Relaxed structures: Ge/Si0.875Ge0.0625Sn0.0625 on Ge0.9Sn0.1(110)

Each layer is strained to the substrate's lattice, and an alloy is one quasirandom cell.

Bulk Ge, strained in its (110) plane (Ge4), relaxed in r2SCAN+rVV10:
{"group": "Imma", "cell": {"a": 3.973, "b": 4.058, "c": 5.739}, "sites": [["Ge", "4e", 0, 0.25, 0.1238]]}

A superlattice of the two layers (Ge68Si56Sn4), relaxed in r2SCAN:
128
Lattice="8.1162 0 0 0 11.478 0 0 0 31.2267" pbc="T T T"
Ge 0.019 0.063 0.96
Ge 1.998 4.274 0.988
Ge 6.121 4.321 0.958
Ge 4.036 5.693 0.983
Ge 0.027 5.762 0.99
Ge 1.998 10 0.969
Ge 6.112 10.114 1.113
Ge 4.031 11.419 1.105
Ge 0.01 1.446 2.993
Ge 4.045 1.44 3.035
Ge 2.025 2.865 3.005
Ge 6.089 2.863 2.962
Ge 0.002 7.176 3.003
Ge 4.057 7.173 2.967
Ge 2.019 8.597 2.991
Ge 6.098 8.601 3.034
Ge 2.033 4.319 4.985
Ge 6.082 4.302 4.968
Ge 4.062 5.74 4.974
Ge 8.112 5.723 4.984
Ge 2.033 10.049 4.981
Ge 6.083 10.041 5.018
Ge 4.061 11.474 5.017
Ge 8.113 11.464 4.978
Ge 0.001 1.438 6.969
Ge 4.057 1.44 6.997
Ge 2.03 2.864 6.974
Ge 6.086 2.86 6.969
Ge 4.059 7.178 6.975
Ge 8.114 7.175 6.976
Ge 2.028 8.599 6.971
Ge 6.088 8.598 6.999
Ge 2.028 4.307 8.968
Ge 6.088 4.307 8.963
Ge 0.001 5.73 8.968
Ge 4.057 5.729 8.966
Ge 2.028 10.045 8.965
Ge 6.088 10.049 8.978
Ge 0.001 11.472 8.966
Ge 4.057 11.468 8.977
Ge 0.001 1.439 10.959
Ge 4.057 1.439 10.959
Ge 2.029 2.862 10.96
Ge 6.087 2.862 10.959
Ge -0.001 7.175 10.96
Ge 4.059 7.175 10.959
Ge 2.028 8.598 10.957
Ge 6.088 8.599 10.96
Ge 6.088 10.043 12.944
Ge 4.057 11.473 12.944
Ge 2.028 4.303 12.955
Ge 6.088 4.302 12.958
Ge 0 5.734 12.955
Ge 4.058 5.733 12.956
Ge 2.028 10.041 12.95
Ge 0.001 11.475 12.954
Ge 4.056 1.421 14.945
Ge 6.088 8.615 14.945
Ge 0.002 1.421 14.97
Ge 2.03 2.878 14.967
Ge 6.086 2.872 14.97
Ge -0.001 7.162 14.965
Ge 4.059 7.164 14.965
Ge 2.029 8.616 14.963
Si 2.032 4.346 16.899
Si 6.085 4.337 16.904
Si 4.063 5.705 16.902
Si 8.112 5.693 16.896
Si 2.033 10.077 16.897
Si 6.085 10.073 16.868
Si 4.061 11.443 16.87
Si 8.114 11.434 16.904
Si 0.005 1.48 18.744
Si 4.053 1.47 18.71
Si 2.027 2.841 18.743
Si 0 7.195 18.742
Si 2.021 8.55 18.726
Si 6.099 8.581 18.716
Si 6.09 2.854 18.771
Si 4.062 7.187 18.769
Si 6.11 10.147 20.499
Si 4.066 11.412 20.506
Si 8.105 0.053 20.64
Si 2.003 4.309 20.62
Si 0.027 5.729 20.623
Si 4.036 5.672 20.628
Ge 2.004 10.036 20.641
Si 6.117 4.346 20.653
Sn 4.065 1.475 22.562
Si 8.111 1.474 22.586
Si 1.912 2.951 22.578
Si 6.206 2.962 22.587
Si 0.114 7.088 22.582
Ge 3.944 7.09 22.582
Si 2.001 8.58 22.606
Sn 6.11 8.601 22.555
Si 0.011 0.021 24.516
Si 2.007 4.316 24.535
Si 6.113 4.344 24.516
Si 0.019 5.72 24.534
Si 4.043 5.674 24.535
Si 2.008 10.031 24.518
Si 6.103 10.137 24.612
Si 4.041 11.391 24.607
Si 0.014 1.487 26.395
Si 4.041 1.464 26.398
Si 2.024 2.839 26.4
Si 6.093 2.856 26.396
Si 0 7.199 26.398
Si 4.06 7.182 26.398
Si 2.011 8.546 26.379
Si 6.109 8.587 26.403
Si 6.106 10.145 28.192
Si 4.069 11.412 28.199
Si 8.102 0.042 28.281
Si 2.006 4.321 28.263
Si 6.113 4.348 28.282
Si 0.023 5.721 28.266
Si 4.038 5.674 28.265
Ge 2.007 10.044 28.288
Sn 4.066 1.489 30.236
Si 8.11 1.492 30.196
Si 1.91 2.935 30.198
Si 6.208 2.95 30.201
Si 0.114 7.104 30.205
Ge 3.943 7.106 30.205
Si 2 8.564 30.227
Sn 6.11 8.59 30.233
